Relaxed structures from a DFT study of SrCp2 adsorbed on α-cristobalite SiO2(101) with 4.9 single silanols per nm²

They can include metastable forms and reference structures, such as a clean host or a free molecule. Learned potentials proposed many of the starting structures, and made any amorphous part.

A slab (C10H26O64Si32Sr), relaxed in r2SCAN+rVV10 with the first 40 atoms held:
133
Lattice="12.8567 0 0 -2.0524 12.6918 0 0 0 29" pbc="T T F"
H 7.08 2.814 5
H 3.353 5.987 5
H -0.375 9.16 5
H 8.755 12.333 5
H 1.73 0.184 5.474
H 10.859 3.357 5.474
H 7.132 6.53 5.474
H 3.405 9.703 5.474
O 5.86 1.102 6.332
O 2.133 4.275 6.332
O 11.262 7.448 6.332
O 7.535 10.621 6.332
Si 6.589 2.542 6.355
Si 2.862 5.715 6.355
Si -0.866 8.888 6.355
Si 8.264 12.061 6.355
Si 2.254 0.294 6.843
O 9.267 0.518 6.773
Si 11.383 3.467 6.843
O 5.539 3.691 6.773
Si 7.656 6.64 6.843
O 1.812 6.864 6.773
Si 3.929 9.813 6.843
O 10.941 10.037 6.773
O 0 2.816 6.898
O 9.129 5.989 6.898
O 5.402 9.162 6.898
O 1.675 12.335 6.898
Si 5.232 0.017 7.345
O 2.383 1.84 7.29
Si 1.505 3.19 7.345
O 11.512 5.013 7.29
Si 10.634 6.363 7.345
O 7.785 8.186 7.29
Si 6.907 9.536 7.345
O 4.058 11.358 7.29
O 7.806 2.577 7.414
O 4.078 5.75 7.414
O 0.351 8.923 7.414
O 9.48 12.096 7.414
Si 10.775 11.24 7.843
Si 9.107 1.72 7.854
O 10.409 2.674 7.864
Si 5.376 4.892 7.855
O 6.68 5.845 7.864
Si 1.649 8.066 7.851
O 2.953 9.02 7.864
O -0.771 12.186 7.866
O 5.265 0.608 8.848
O 1.531 3.839 8.821
O 10.679 6.998 8.828
O 6.941 10.155 8.834
O 1.446 7.492 9.345
O 10.515 10.676 9.329
O 8.925 1.161 9.359
O 5.176 4.322 9.355
O 0.198 2.06 10.201
O 9.252 5.29 10.199
Si 4.665 0.358 10.323
Si 0.905 3.514 10.266
Si 10.023 6.712 10.27
O 5.503 8.479 10.265
Si 6.303 9.886 10.286
O 1.864 11.62 10.373
O 8.997 7.901 10.634
O 5.296 11.096 10.64
O 3.629 1.55 10.655
O -0.188 4.641 10.656
Si 11.094 10.82 10.829
Si 9.445 1.351 10.883
Si 5.683 4.492 10.886
Si 1.953 7.633 10.876
O -0.292 10.17 10.875
O 3.436 7.027 11.042
O 10.925 0.741 11.071
O 7.16 3.864 11.063
O 9.536 2.905 11.311
Si 8.694 4.284 11.344
O 5.805 6.047 11.307
O -1.629 12.362 11.294
O 5.85 0.409 11.427
Si 12.475 1.068 11.352
O 2.079 3.566 11.374
O 11.191 6.706 11.399
Si 4.965 7.421 11.377
O 2.034 9.173 11.356
O 7.471 9.878 11.405
Si 1.195 10.557 11.393
O 8.432 0.542 11.848
Si 3.384 2.697 11.773
O 4.66 3.688 11.85
Si -0.354 5.817 11.754
O 0.942 6.768 11.794
Si 8.808 9.049 11.761
O 10.091 10.018 11.811
Si 5.117 12.229 11.779
O 8.938 5.105 12.72
O -0.2 1.799 12.799
O 5.221 8.026 12.864
H -0.421 8.822 12.859
O 1.195 11.241 12.865
H 4.906 8.914 13.073
H 0.69 1.778 13.178
O 3.014 2.002 13.197
O -0.657 5.167 13.224
O 8.663 8.36 13.237
O 4.946 11.399 13.165
H -0.629 4.203 13.283
H 3.342 1.111 13.359
H 7.779 8.044 13.471
H 8.629 4.81 13.607
H 0.771 10.697 13.554
C -0.517 8.755 13.932
H 4.819 11.865 13.994
H 10.702 10.207 14.381
Sr 10.398 6.805 14.547
H 0.975 7.186 14.474
C -1.459 9.457 14.73
C 0.184 7.858 14.776
H 8.026 3.877 15.078
H 6.831 6.289 15.092
C 8.406 4.776 15.553
C 7.742 6.027 15.617
C -1.343 8.985 16.05
C -0.333 7.997 16.078
C 9.503 4.817 16.45
C 8.425 6.831 16.551
H 10.172 3.997 16.67
H 8.157 7.838 16.84
H 10.942 9.331 16.9
H 0.008 7.464 16.955
C 9.504 6.079 17.073
H 10.206 6.416 17.823

A slab (C10H26O64Si32Sr), relaxed in r2SCAN+rVV10 with the first 40 atoms held:
133
Lattice="12.8567 0 0 -2.0524 12.6918 0 0 0 29" pbc="T T F"
H 7.08 2.814 5
H 3.353 5.987 5
H -0.375 9.16 5
H 8.755 12.333 5
H 1.73 0.184 5.474
H 10.859 3.357 5.474
H 7.132 6.53 5.474
H 3.405 9.703 5.474
O 5.86 1.102 6.332
O 2.133 4.275 6.332
O 11.262 7.448 6.332
O 7.535 10.621 6.332
Si 6.589 2.542 6.355
Si 2.862 5.715 6.355
Si -0.866 8.888 6.355
Si 8.264 12.061 6.355
Si 2.254 0.294 6.843
O 9.267 0.518 6.773
Si 11.383 3.467 6.843
O 5.539 3.691 6.773
Si 7.656 6.64 6.843
O 1.812 6.864 6.773
Si 3.929 9.813 6.843
O 10.941 10.037 6.773
O 0 2.816 6.898
O 9.129 5.989 6.898
O 5.402 9.162 6.898
O 1.675 12.335 6.898
Si 5.232 0.017 7.345
O 2.383 1.84 7.29
Si 1.505 3.19 7.345
O 11.512 5.013 7.29
Si 10.634 6.363 7.345
O 7.785 8.186 7.29
Si 6.907 9.536 7.345
O 4.058 11.358 7.29
O 7.806 2.577 7.414
O 4.078 5.75 7.414
O 0.351 8.923 7.414
O 9.48 12.096 7.414
Si 1.646 8.067 7.843
Si 9.103 1.718 7.855
O 10.408 2.672 7.865
Si 5.376 4.893 7.851
O 6.68 5.847 7.864
O 2.956 9.013 7.866
Si 10.781 11.239 7.853
O -0.773 12.193 7.864
O 5.258 0.666 8.821
O 1.549 3.826 8.828
O 10.668 6.983 8.834
O 6.939 10.127 8.848
O 5.173 4.32 9.346
O 1.386 7.502 9.329
O 8.902 1.148 9.355
O 10.599 10.679 9.359
O 0.121 2.118 10.198
O 1.87 11.58 10.202
Si 4.631 0.342 10.267
Si 0.892 3.54 10.269
O 9.228 5.307 10.264
Si 10.028 6.714 10.285
Si 6.338 9.877 10.322
O 5.59 8.448 10.372
O -0.135 4.728 10.633
O 9.021 7.924 10.639
O 3.539 1.47 10.656
O 5.302 11.07 10.653
Si 1.963 7.648 10.829
Si 9.409 1.319 10.886
Si 5.679 4.461 10.877
O 3.434 6.997 10.878
Si -1.738 10.87 10.883
O 7.162 3.855 11.044
O 10.886 0.691 11.062
O -0.258 10.259 11.071
Si 12.42 1.111 11.342
O 9.531 2.874 11.306
O 2.097 9.19 11.293
O -1.647 12.424 11.31
O 5.805 0.394 11.374
O 2.06 3.535 11.399
Si 8.691 4.249 11.377
O 5.761 6.001 11.356
O 11.196 6.706 11.404
Si 4.921 7.385 11.393
O 7.522 9.929 11.427
Si 1.292 10.587 11.352
O 8.386 0.515 11.849
Si 3.372 2.646 11.755
O 4.667 3.598 11.795
Si -0.324 5.877 11.76
O 0.959 6.846 11.81
Si 8.842 9.056 11.778
O 10.105 10.061 11.847
Si 5.057 12.216 11.772
O -0.192 1.932 12.718
O 1.473 11.318 12.799
O 8.95 4.854 12.863
H 3.308 5.65 12.861
O 4.923 8.07 12.865
H 8.636 5.741 13.074
O 3.067 1.997 13.225
O -0.47 5.188 13.236
O 8.67 8.226 13.164
H 2.363 11.297 13.178
O 4.688 11.52 13.195
H 3.096 1.033 13.284
H 5.015 10.628 13.355
H 11.503 4.873 13.471
H 12.361 1.634 13.605
H 4.498 7.528 13.555
C 3.209 5.585 13.934
H 8.525 8.69 13.99
H 1.569 7.038 14.375
Sr 1.263 3.637 14.547
H 4.697 4.016 14.482
C 2.264 6.289 14.727
C 3.905 4.688 14.781
H 10.552 3.035 15.024
H 11.833 0.665 15.102
C 12.164 1.589 15.567
C 11.457 2.818 15.578
C 2.375 5.817 16.049
C 3.384 4.828 16.081
C 0.38 1.693 16.488
C 12.091 3.671 16.504
H 1.07 0.903 16.748
H 11.781 4.676 16.757
H 1.8 6.164 16.896
H 3.721 4.296 16.96
C 0.323 2.971 17.074
H 0.994 3.353 17.831

A slab (C10H26O64Si32Sr), relaxed in r2SCAN+rVV10 with the first 40 atoms held:
133
Lattice="12.8567 0 0 -2.0524 12.6918 0 0 0 29" pbc="T T F"
H 7.08 2.814 5
H 3.353 5.987 5
H -0.375 9.16 5
H 8.755 12.333 5
H 1.73 0.184 5.474
H 10.859 3.357 5.474
H 7.132 6.53 5.474
H 3.405 9.703 5.474
O 5.86 1.102 6.332
O 2.133 4.275 6.332
O 11.262 7.448 6.332
O 7.535 10.621 6.332
Si 6.589 2.542 6.355
Si 2.862 5.715 6.355
Si -0.866 8.888 6.355
Si 8.264 12.061 6.355
Si 2.254 0.294 6.843
O 9.267 0.518 6.773
Si 11.383 3.467 6.843
O 5.539 3.691 6.773
Si 7.656 6.64 6.843
O 1.812 6.864 6.773
Si 3.929 9.813 6.843
O 10.941 10.037 6.773
O 0 2.816 6.898
O 9.129 5.989 6.898
O 5.402 9.162 6.898
O 1.675 12.335 6.898
Si 5.232 0.017 7.345
O 2.383 1.84 7.29
Si 1.505 3.19 7.345
O 11.512 5.013 7.29
Si 10.634 6.363 7.345
O 7.785 8.186 7.29
Si 6.907 9.536 7.345
O 4.058 11.358 7.29
O 7.806 2.577 7.414
O 4.078 5.75 7.414
O 0.351 8.923 7.414
O 9.48 12.096 7.414
Si 1.646 8.067 7.843
Si 9.104 1.718 7.856
O 10.408 2.672 7.865
Si 5.376 4.893 7.851
O 6.68 5.847 7.864
O 2.956 9.013 7.866
Si 10.781 11.239 7.853
O -0.773 12.193 7.864
O 5.257 0.667 8.821
O 1.549 3.826 8.828
O 10.668 6.983 8.833
O 6.939 10.128 8.848
O 5.172 4.32 9.346
O 1.387 7.502 9.329
O 8.903 1.149 9.355
O 10.599 10.679 9.359
O 0.124 2.117 10.2
O 1.872 11.58 10.202
Si 4.632 0.342 10.267
Si 0.894 3.54 10.27
O 9.231 5.305 10.264
Si 10.029 6.713 10.285
Si 6.339 9.877 10.323
O 5.592 8.447 10.372
O -0.134 4.728 10.634
O 9.021 7.922 10.64
O 3.539 1.47 10.658
O 5.302 11.069 10.654
Si 1.965 7.648 10.829
Si 9.409 1.319 10.886
Si 5.68 4.461 10.876
O 3.436 6.997 10.878
Si -1.737 10.868 10.883
O 7.163 3.854 11.04
O 10.887 0.692 11.063
O -0.257 10.258 11.069
Si 12.422 1.11 11.343
O 9.531 2.874 11.309
O 2.099 9.189 11.293
O -1.647 12.423 11.31
O 5.807 0.394 11.373
O 2.062 3.537 11.398
Si 8.691 4.248 11.376
O 5.762 6.001 11.356
O 11.197 6.706 11.404
Si 4.923 7.385 11.393
O 7.524 9.929 11.426
Si 1.293 10.586 11.352
O 8.388 0.514 11.849
Si 3.373 2.646 11.756
O 4.669 3.597 11.796
Si -0.322 5.877 11.76
O 0.961 6.846 11.809
Si 8.843 9.055 11.778
O 10.107 10.059 11.847
Si 5.058 12.215 11.772
O -0.188 1.93 12.72
O 1.473 11.317 12.799
O 8.946 4.855 12.863
H 3.317 5.647 12.862
O 4.925 8.07 12.865
H 8.632 5.742 13.072
O 3.068 1.999 13.226
O -0.466 5.19 13.237
O 8.67 8.225 13.164
H 2.362 11.297 13.178
O 4.687 11.52 13.196
H 3.094 1.035 13.285
H 5.015 10.629 13.357
H 11.508 4.873 13.476
H 12.36 1.636 13.605
H 4.501 7.528 13.555
C 3.216 5.584 13.935
H 8.529 8.691 13.991
H 1.581 7.044 14.37
H 4.699 4.012 14.489
Sr 1.265 3.643 14.552
C 2.273 6.293 14.725
C 3.909 4.687 14.785
H 10.552 3.013 14.987
H 11.866 0.662 15.123
C 12.175 1.598 15.579
C 11.452 2.817 15.558
C 2.381 5.825 16.048
C 3.387 4.833 16.084
C 0.375 1.732 16.514
C 12.06 3.695 16.477
H 11.734 4.7 16.708
H 1.072 0.956 16.799
H 1.806 6.176 16.893
H 3.721 4.302 16.965
C 0.293 3.02 17.076
H 0.947 3.424 17.836

A slab (C10H26O64Si32Sr), relaxed in r2SCAN+rVV10 with the first 40 atoms held:
133
Lattice="12.8567 0 0 -2.0524 12.6918 0 0 0 29" pbc="T T F"
H 7.08 2.814 5
H 3.353 5.987 5
H -0.375 9.16 5
H 8.755 12.333 5
H 1.73 0.184 5.474
H 10.859 3.357 5.474
H 7.132 6.53 5.474
H 3.405 9.703 5.474
O 5.86 1.102 6.332
O 2.133 4.275 6.332
O 11.262 7.448 6.332
O 7.535 10.621 6.332
Si 6.589 2.542 6.355
Si 2.862 5.715 6.355
Si -0.866 8.888 6.355
Si 8.264 12.061 6.355
Si 2.254 0.294 6.843
O 9.267 0.518 6.773
Si 11.383 3.467 6.843
O 5.539 3.691 6.773
Si 7.656 6.64 6.843
O 1.812 6.864 6.773
Si 3.929 9.813 6.843
O 10.941 10.037 6.773
O 0 2.816 6.898
O 9.129 5.989 6.898
O 5.402 9.162 6.898
O 1.675 12.335 6.898
Si 5.232 0.017 7.345
O 2.383 1.84 7.29
Si 1.505 3.19 7.345
O 11.512 5.013 7.29
Si 10.634 6.363 7.345
O 7.785 8.186 7.29
Si 6.907 9.536 7.345
O 4.058 11.358 7.29
O 7.806 2.577 7.414
O 4.078 5.75 7.414
O 0.351 8.923 7.414
O 9.48 12.096 7.414
Si 1.646 8.067 7.843
Si 9.103 1.718 7.855
O 10.408 2.672 7.865
Si 5.377 4.893 7.851
O 6.68 5.847 7.864
O 2.956 9.013 7.866
Si 10.781 11.239 7.853
O -0.773 12.193 7.864
O 5.257 0.666 8.821
O 1.549 3.825 8.828
O 10.668 6.982 8.834
O 6.939 10.127 8.848
O 5.173 4.32 9.346
O 1.386 7.502 9.329
O 8.902 1.148 9.354
O 10.599 10.678 9.358
O 0.118 2.12 10.2
O 1.867 11.582 10.202
Si 4.629 0.343 10.267
Si 0.891 3.541 10.269
O 9.226 5.308 10.263
Si 10.026 6.714 10.285
Si 6.336 9.878 10.322
O 5.586 8.45 10.372
O -0.135 4.731 10.632
O 9.02 7.925 10.638
O 3.538 1.472 10.656
O 5.301 11.072 10.651
Si 1.962 7.649 10.83
Si 9.407 1.319 10.885
Si 5.678 4.462 10.877
O 3.432 6.997 10.88
Si -1.739 10.869 10.883
O 7.161 3.855 11.047
O 10.884 0.69 11.063
O -0.26 10.258 11.073
Si 12.419 1.111 11.342
O 9.53 2.875 11.305
O 2.097 9.191 11.292
O -1.648 12.424 11.308
O 5.803 0.394 11.375
O 2.058 3.535 11.399
Si 8.69 4.249 11.377
O 5.76 6.003 11.355
O 11.193 6.705 11.405
Si 4.919 7.386 11.394
O 7.52 9.929 11.427
Si 1.29 10.587 11.353
O 8.384 0.517 11.849
Si 3.371 2.647 11.754
O 4.665 3.6 11.795
Si -0.326 5.877 11.76
O 0.956 6.849 11.811
Si 8.84 9.056 11.778
O 10.102 10.062 11.847
Si 5.056 12.216 11.772
O -0.194 1.929 12.72
O 1.471 11.318 12.8
O 8.952 4.854 12.863
H 3.306 5.65 12.86
O 4.922 8.07 12.866
H 8.637 5.741 13.074
O 3.067 1.998 13.225
O -0.473 5.186 13.235
O 8.668 8.225 13.163
H 2.361 11.296 13.179
O 4.688 11.518 13.195
H 3.095 1.034 13.284
H 5.013 10.625 13.352
H 11.499 4.874 13.468
H 12.374 1.621 13.607
H 4.496 7.528 13.555
C 3.207 5.585 13.933
H 8.519 8.69 13.989
H 1.567 7.038 14.373
H 4.697 4.018 14.482
Sr 1.266 3.636 14.551
C 2.262 6.289 14.726
C 3.905 4.69 14.78
H 10.573 2.942 15.016
H 11.931 0.614 15.123
C 12.225 1.552 15.584
C 11.481 2.758 15.579
C 2.375 5.82 16.047
C 3.385 4.832 16.081
C 0.431 1.699 16.511
C 12.082 3.64 16.498
H 11.739 4.638 16.739
H 1.145 0.934 16.783
H 1.8 6.167 16.895
H 3.723 4.3 16.959
C 0.331 2.981 17.083
H 0.985 3.39 17.84

A slab (H16O64Si32), relaxed in r2SCAN+rVV10 with the first 40 atoms held:
112
Lattice="12.8567 0 0 -2.0524 12.6918 0 0 0 25" pbc="T T F"
H 7.08 2.814 5
H 3.353 5.987 5
H -0.375 9.16 5
H 8.755 12.333 5
H 1.73 0.184 5.474
H 10.859 3.357 5.474
H 7.132 6.53 5.474
H 3.405 9.703 5.474
O 5.86 1.102 6.332
O 2.133 4.275 6.332
O 11.262 7.448 6.332
O 7.535 10.621 6.332
Si 6.589 2.542 6.355
Si 2.862 5.715 6.355
Si -0.866 8.888 6.355
Si 8.264 12.061 6.355
Si 2.254 0.294 6.843
O 9.267 0.518 6.773
Si 11.383 3.467 6.843
O 5.539 3.691 6.773
Si 7.656 6.64 6.843
O 1.812 6.864 6.773
Si 3.929 9.813 6.843
O 10.941 10.037 6.773
O 0 2.816 6.898
O 9.129 5.989 6.898
O 5.402 9.162 6.898
O 1.675 12.335 6.898
Si 5.232 0.017 7.345
O 2.383 1.84 7.29
Si 1.505 3.19 7.345
O 11.512 5.013 7.29
Si 10.634 6.363 7.345
O 7.785 8.186 7.29
Si 6.907 9.536 7.345
O 4.058 11.358 7.29
O 7.806 2.577 7.414
O 4.078 5.75 7.414
O 0.351 8.923 7.414
O 9.48 12.096 7.414
Si 1.648 8.065 7.845
Si 10.782 11.239 7.849
Si 9.104 1.719 7.856
O 10.408 2.673 7.864
Si 5.374 4.892 7.852
O 6.68 5.845 7.866
O 2.955 9.016 7.865
O -0.774 12.195 7.863
O 5.274 0.666 8.819
O 1.515 3.831 8.826
O 10.666 6.985 8.832
O 6.948 10.14 8.843
O 1.419 7.489 9.332
O 10.613 10.655 9.347
O 8.906 1.157 9.359
O 5.148 4.337 9.352
O 1.81 11.649 10.208
Si 4.619 0.388 10.261
O 0.083 2.175 10.266
Si 0.871 3.589 10.284
O 9.212 5.334 10.276
Si 10.023 6.736 10.285
O 5.521 8.473 10.293
Si 6.315 9.885 10.301
O 3.58 1.569 10.613
O -0.137 4.795 10.648
O 9.006 7.951 10.614
O 5.297 11.091 10.636
Si 1.954 7.676 10.845
Si 9.401 1.341 10.893
Si 5.659 4.483 10.881
Si -1.734 10.882 10.867
O 7.137 3.861 11.024
O 3.414 7.002 10.986
O 10.874 0.716 11.089
O -0.264 10.262 11.107
O 2.122 9.236 11.233
O -1.632 12.446 11.235
O 9.506 2.898 11.311
O 5.774 6.035 11.345
Si 1.289 10.615 11.348
O 5.783 0.399 11.384
Si 12.411 1.113 11.376
O 2.057 3.585 11.382
Si 8.661 4.27 11.375
O 11.179 6.748 11.411
Si 4.929 7.412 11.358
O 7.473 9.883 11.433
O 8.368 0.536 11.846
Si 3.353 2.698 11.755
O 4.64 3.676 11.841
Si -0.333 5.925 11.799
O 0.925 6.939 11.839
Si 8.837 9.076 11.764
O 10.082 10.102 11.831
Si 5.047 12.232 11.759
O 5.048 8.159 12.806
O 1.514 11.3 12.812
O 12.544 1.742 12.864
O 8.857 4.876 12.868
H 8.665 5.807 13.024
H 2.424 11.283 13.142
H 0.577 1.915 13.196
O 3.007 1.986 13.175
O 8.698 8.307 13.195
O 4.686 11.518 13.18
H 3.307 1.079 13.301
O -0.448 5.29 13.279
H 5.082 10.654 13.339
H 11.714 4.644 13.435
H 4.959 7.62 13.594
H 9.313 8.563 13.885

The free adsorbate (C10H10Sr), relaxed in r2SCAN+rVV10:
21
C10H10Sr
Sr 0.404 -0.5 -0.041
C -1.269 -2.514 0.924
C -1.807 -2.167 -0.337
C -2.336 -0.86 -0.242
C -2.125 -0.398 1.078
C -1.466 -1.421 1.798
H -0.836 -3.47 1.189
H -1.854 -2.81 -1.206
H -2.847 -0.321 -1.028
H -2.443 0.556 1.475
H -1.204 -1.39 2.847
C 2.492 1.311 0.298
C 1.314 2.092 0.31
C 0.763 2.074 -0.992
C 1.601 1.281 -1.809
C 2.669 0.808 -1.012
H 3.167 1.166 1.131
H 0.923 2.64 1.157
H -0.124 2.602 -1.313
H 1.473 1.107 -2.869
H 3.506 0.216 -1.357
